Relaxed surfaces of Hf4ReOs3 (Im-3m)

Miller indices refer to the conventional cell with roughly a = 6.5 Å. A slab's termination, or an adsorbate's site, needn't be the most stable one. Unless it was free, the lattice is the bulk crystal's, which may come from another functional.

A (110) slab (12 Hf, 9 Os and 3 Re atoms), relaxed in r2SCAN with the first 8 atoms held:
24
Lattice="5.623 0 0 -1.8743 5.3014 0 0 0 26.478" pbc="T T F"
Re 0 0 12.091
Hf 2.812 0 12.091
Hf -0.937 2.651 12.091
Os 1.874 2.651 12.091
Hf 0.937 1.325 14.387
Os 3.749 1.325 14.387
Os 0 3.976 14.387
Hf 2.812 3.976 14.387
Hf 2.812 0 7.512
Hf -0.937 2.651 7.512
Os 0 0 7.638
Re 1.874 2.651 7.562
Hf 0.937 1.325 9.789
Os 3.742 1.33 9.795
Os 0.007 3.971 9.795
Hf 2.812 3.977 9.789
Os 0 0 16.673
Hf 2.812 0 16.697
Hf -0.937 2.651 16.697
Re 1.874 2.651 16.675
Os 3.75 1.324 18.846
Os -0.002 3.977 18.846
Hf 0.943 1.334 18.958
Hf 2.805 3.967 18.958

A (211) slab (16 Hf, 12 Os and 4 Re atoms), relaxed in r2SCAN with the first 16 atoms held:
32
Lattice="5.623 0 0 0 9.1824 0 0 0 24.2775" pbc="T T F"
Os 0 0 10.151
Hf 2.812 0 10.151
Re 0 4.591 10.151
Hf 2.812 4.591 10.151
Hf 0.937 2.296 11.476
Os 3.749 2.296 11.476
Hf 0.937 6.887 11.476
Os 3.749 6.887 11.476
Re 1.874 0 12.801
Hf 4.686 0 12.801
Os 1.874 4.591 12.801
Hf 4.686 4.591 12.801
Os 0 2.296 14.127
Hf 2.812 2.296 14.127
Os 0 6.887 14.127
Hf 2.812 6.887 14.127
Hf 0.835 0 7.612
Hf 0.881 4.591 7.608
Re 3.717 0 7.664
Os 3.761 4.591 7.72
Os 1.805 2.278 8.834
Hf 4.644 2.31 8.796
Os 1.805 6.905 8.834
Hf 4.644 6.872 8.796
Os 3.849 0 15.437
Hf 1.016 0 15.477
Hf 0.942 4.591 15.493
Re 3.79 4.591 15.495
Os 1.869 2.315 16.539
Os 1.869 6.867 16.539
Hf 4.756 2.272 16.688
Hf 4.756 6.91 16.688

A (321) slab (24 Hf, 18 Os and 6 Re atoms), relaxed in r2SCAN with the first 20 atoms held:
48
Lattice="5.623 0 0 -1.8743 14.0263 0 0 0 25.4118" pbc="T T F"
Os 1.874 5.51 10.971
Hf 4.686 5.51 10.971
Hf 0.937 12.523 10.971
Os 3.749 12.523 10.971
Re 0 3.006 11.838
Hf 2.812 3.006 11.838
Hf -0.937 10.019 11.838
Os 1.874 10.019 11.838
Hf 0.937 0.501 12.706
Os 3.749 0.501 12.706
Os 0 7.514 12.706
Hf 2.812 7.514 12.706
Hf 0.937 5.009 13.574
Os 3.749 5.009 13.574
Re 0 12.023 13.574
Hf 2.812 12.023 13.574
Os 1.874 2.505 14.441
Hf 4.686 2.505 14.441
Hf 0.937 9.518 14.441
Os 3.749 9.518 14.441
Hf 3.03 1.459 7.723
Os -0.72 8.439 8.007
Hf 2.745 5.932 8.392
Hf -0.987 13.014 8.394
Os -0.079 6.073 8.529
Re 1.794 13.069 8.472
Hf 0.85 3.491 9.202
Os -0.107 10.543 9.232
Hf 2.742 10.542 9.167
Os 3.668 3.47 9.289
Re 3.729 8.033 10.032
Os 1.873 1.007 10.079
Hf 4.73 0.996 10.112
Hf 0.952 8.023 10.083
Os 0.046 0.023 15.35
Re 1.882 6.989 15.349
Hf 4.647 7.014 15.305
Hf 0.914 14.017 15.305
Os 0.056 4.499 16.13
Hf 2.867 4.518 16.207
Hf -0.879 11.498 16.228
Os 1.959 11.501 16.163
Os 0.06 8.942 16.89
Re 3.873 1.894 16.951
Hf 1.005 2.059 17.036
Hf 2.84 9.023 17.012
Os 2.587 13.607 17.407
Hf 0.697 6.536 17.695

A (310) slab (20 Hf, 15 Os and 5 Re atoms), relaxed in r2SCAN with the first 16 atoms held:
40
Lattice="6.4929 0 0 -3.2465 10.2662 0 0 0 24.2396" pbc="T T F"
Re 0 4.106 10.58
Os 3.246 4.106 10.58
Hf -1.623 9.24 10.58
Hf 1.623 9.24 10.58
Hf 1.623 2.053 11.606
Hf 4.87 2.053 11.606
Os 0 7.186 11.606
Os 3.246 7.186 11.606
Os 0 0 12.633
Re 3.246 0 12.633
Hf -1.623 5.133 12.633
Hf 1.623 5.133 12.633
Os 0 3.08 13.66
Os 3.246 3.08 13.66
Hf -1.623 8.213 13.66
Hf 1.623 8.213 13.66
Hf -1.63 10.114 7.588
Hf 1.63 10.114 7.588
Os 0 5.132 7.729
Os 3.246 5.152 7.761
Hf 1.613 3.168 8.511
Hf 4.88 3.168 8.511
Re 3.246 8.289 8.522
Os 0 8.341 8.562
Os 0 1.041 9.476
Os 3.246 1.054 9.48
Hf -1.611 6.19 9.536
Hf 1.611 6.19 9.536
Hf 1.625 0.991 14.698
Hf 4.868 0.991 14.698
Os 0 6.131 14.769
Re 3.246 6.143 14.779
Hf 1.62 4.024 15.734
Hf 4.873 4.024 15.734
Os 0 9.132 15.669
Os 3.246 9.164 15.68
Re 0 1.969 16.526
Os 3.246 2.065 16.484
Hf -1.636 7.344 16.636
Hf 1.636 7.344 16.636
